Relaxed structures from a DFT study of these cases:
- a Ga dangling bond (backed by three As) with Si in place of the Ga near the interface of Al2O3 on In0.5Ga0.5As(110)
- a Ga dangling bond (backed by three As) near the interface of Al2O3 on In0.5Ga0.5As(110)

They can include metastable forms and reference structures, such as a clean host or a free molecule. Learned potentials proposed many of the starting structures, and made any amorphous part.

A periodic cell (Al60As54Ga29H3In24O90Si), relaxed in HSE06:
261
Lattice="11.849 0 0 0 12.4576 0 0.4713 -0.3127 30.4117" pbc="T T T"
As 1.765 4.23 0.188
As 1.743 8.125 0.227
As 7.363 8.257 0.181
Si 3.35 6.189 0.332
As 1.652 12.446 0.311
As 7.813 4.139 0.433
Ga 9.073 1.906 0.654
Ga 8.903 6.451 0.666
Ga 8.95 10.019 0.73
Ga 2.758 10.28 0.815
As 7.753 12.277 0.829
Ga 2.793 2.122 0.877
H 8.582 12.289 2.101
In 0.261 4.142 2.354
In 0.304 8.21 2.431
In 6.113 4.177 2.492
As 4.402 6.166 2.536
In 6.057 8.202 2.461
In 0.179 12.366 2.489
As 10.509 2.045 2.62
As 4.481 2.114 2.641
As 10.458 6.198 2.554
As 10.475 10.237 2.632
As 4.426 10.26 2.613
In 5.862 12.396 2.703
Ga 9.012 2.025 4.636
As 1.701 4.116 4.585
As 7.663 4.114 4.61
Ga 9.049 6.187 4.629
As 1.744 8.224 4.624
As 7.634 8.236 4.577
Ga 9.007 10.31 4.645
As 1.734 12.4 4.62
Ga 3.075 2.053 4.704
Ga 3.124 6.158 4.661
Ga 3.08 10.309 4.694
As 7.617 12.401 4.668
In 0.129 -0.049 6.689
As 10.376 2.019 6.71
In 0.122 4.097 6.676
In 6.074 4.098 6.71
As 4.474 6.162 6.727
As 10.381 6.173 6.717
In 0.12 8.249 6.676
In 6.068 8.236 6.689
As 4.48 10.321 6.723
As 10.378 10.331 6.703
In 6.057 -0.045 6.775
As 4.46 2.031 6.76
As 1.713 -0.052 8.778
As 7.652 -0.046 8.839
Ga 3.072 2.034 8.825
Ga 9.025 2.024 8.801
As 1.698 4.102 8.779
As 7.655 4.094 8.8
Ga 3.075 6.176 8.771
Ga 9.022 6.174 8.802
As 7.66 8.249 8.773
As 1.706 8.254 8.76
Ga 3.083 10.326 8.764
Ga 9.018 10.335 8.775
As 4.463 6.169 10.814
In 6.056 8.238 10.848
As 4.483 10.326 10.794
As 10.367 10.334 10.841
In 6.037 -0.031 10.91
In 11.978 -0.05 10.869
As 4.437 2.028 10.905
As 10.377 2.027 10.883
In 6.049 4.092 10.877
In 11.983 4.091 10.889
As 10.387 6.171 10.884
In 11.976 8.261 10.854
As 1.75 -0.083 12.935
Ga 8.98 2.033 12.948
Ga 3.111 6.179 12.87
As 1.755 8.263 12.902
Ga 3.16 10.328 12.864
Ga 8.915 10.357 12.851
As 7.583 -0.01 13.014
Ga 3.11 2.005 13.018
As 1.762 4.097 12.953
As 7.602 4.112 12.99
Ga 8.996 6.175 12.95
As 7.61 8.232 12.954
In 11.85 -0.107 14.882
As 10.457 2.059 14.948
In 11.947 8.329 14.933
As 10.27 10.295 14.863
As 4.582 10.395 14.879
In 12.039 4.112 15.036
As 4.376 6.169 14.985
As 10.432 6.18 14.99
In 6.003 8.218 15.044
In 5.989 4.089 15.086
As 4.451 1.999 15.157
In 6.235 -0.002 15.312
Ga 2.606 6.454 16.701
Ga 3.021 10.303 16.739
As 1.617 -0.093 16.926
Ga 8.933 10.279 16.937
Ga 2.798 2.031 17.028
As 7.887 3.877 16.951
Ga 9.009 6.055 17.001
As 1.371 8.486 17.143
Ga 9.522 1.838 17.233
As 7.569 8.091 17.176
As 1.477 4.253 17.33
As 7.816 0.001 17.443
H 3.971 10.407 18.007
H 7.113 3.992 18.246
O 3.578 6.631 18.341
O 10.327 9.97 18.306
O 10.751 2.779 18.439
O 9.951 5.528 18.849
O 3.389 1.448 18.907
O 10.454 0.442 19.082
Al 11.288 4.386 19.055
O 4.976 4.055 19.153
Al 10.982 11.318 19.228
Al 2.093 0.132 19.295
Al 3.788 5.277 19.416
Al 3.857 7.842 19.584
Al 7.034 8.436 19.627
O 5.159 9.02 19.593
Al 9.732 9.09 19.743
O 8.042 9.862 19.703
O 0.794 11.162 19.741
O 8.754 7.647 19.879
Al 11.144 1.791 19.956
Al 4.013 2.674 20.003
O 6.262 11.558 20.081
O 2.776 4.076 20.244
O 1.092 1.35 20.274
Al 8.994 6.014 20.256
Al 4.851 10.606 20.345
O 3.197 11.272 20.261
O 5.928 2.291 20.434
Al 6.229 4.008 20.414
O 0.73 5.712 20.445
O 2.296 8.363 20.358
O 7.341 5.372 20.544
O 4.519 6.494 20.528
Al 1.887 10.101 20.55
O 10.927 3.592 20.717
O 11.277 8.522 20.69
Al 6.309 0.665 20.776
O 10.064 10.714 20.784
Al 8.093 11.187 20.781
Al 0.792 7.393 20.922
O 8.036 0.512 21.13
O 6.69 7.938 21.401
Al 1.66 4.614 21.503
Al 5.928 6.315 21.615
O 10.661 1.197 21.706
O 3.535 2.131 21.684
Al 1.841 1.78 21.799
O 5.438 4.499 21.931
O 9.828 5.918 21.872
Al 11.176 9.931 21.99
O 5.231 0.402 22.09
O 4.97 10.178 22.119
Al 9.004 1.401 22.244
Al 10.216 4.184 22.236
O 1.185 9.949 22.165
O 7.747 10.474 22.411
O 1.128 3.197 22.524
O 8.741 3.135 22.616
Al 6.446 9.245 22.558
O 2.617 5.429 22.739
O 0.569 7.081 22.733
O 1.403 0.499 22.97
Al 4.809 1.961 23.003
Al 10.628 7.14 23.007
Al 11.457 0.413 23.068
O 5.185 6.587 23.181
O 10.419 8.868 23.201
O 11.035 11.231 23.306
Al 4.75 11.598 23.252
Al 4.315 5.022 23.351
O 8.935 0.428 23.722
O 11.128 4.374 23.723
Al 1.956 9.656 23.731
O 2.884 8.175 23.847
O 6.442 1.959 23.894
Al 1.958 6.612 23.93
Al 7.948 11.379 23.962
Al 7.588 3.292 24.119
O 4.267 3.406 24.05
O 3.192 10.894 24.145
O 4.08 0.728 24.169
O 6.128 8.722 24.19
O 6.249 11.682 24.201
Al 0.46 2.984 24.302
O 11.173 1.55 24.378
Al 4.519 7.64 24.414
Al 2.336 0.555 24.494
O 10.116 6.693 24.623
Al 10.713 10.032 24.61
O 6.913 4.738 24.67
O 3.595 6.018 24.922
O 0.69 9.679 24.926
O 2.054 2.229 24.967
O 8.863 10.274 24.965
Al 9.499 1.275 25.233
Al 6.001 0.667 25.274
Al 11.229 5.325 25.264
O 8.812 2.91 25.357
O 0.899 6.388 25.401
Al 3.687 2.777 25.581
O 12.085 3.831 25.859
Al 6.546 8.494 25.906
O 7.714 0.464 25.962
Al 3.313 11.028 25.986
O 2.043 -0.201 26.051
O 7.516 6.997 26.075
O 4.815 8.165 26.133
Al 9.265 7.015 26.153
O 5.012 1.796 26.341
Al 6.838 5.299 26.299
O 4.922 11.454 26.312
O 10.768 10.306 26.384
O 2.989 3.979 26.739
Al 3.777 5.604 26.654
O 10.191 5.635 26.759
O 2.515 9.707 26.834
Al 0.65 9.94 26.78
Al 8.977 10.089 26.787
O 10.081 1.409 26.881
O 7.131 9.806 26.924
O 5.365 5.432 27.095
Al 1.175 6.808 27.149
Al 8.974 3.039 27.16
Al 1.318 3.662 27.25
O 9.443 8.357 27.274
O 2.891 6.958 27.432
O 7.721 4.294 27.49
Al 3.732 8.559 27.521
O 12.149 8.268 27.596
Al 7.915 0.331 27.725
Al 5.752 10.722 27.689
Al 1.754 0.315 27.836
O 0.942 1.978 27.841
O 0.736 5.258 27.951
O 0.495 11.452 27.965
O 9.067 11.458 27.976
Al 4.96 1.197 28.084
O 3.392 0.542 28.242
Al 11.079 1.847 28.242
O 6.28 -0.136 28.296
O 8.035 1.978 28.276
O 10.396 3.496 28.316
Al 10.849 5.198 28.345
O 4.736 9.572 28.483
Al 10.651 8.242 28.612
Al 10.716 11.471 28.779
Al 6.945 3.307 28.861
O 5.429 2.55 29.032
O 10.508 6.596 29.343
O 10.693 0.698 29.497
O 10.578 9.801 29.48
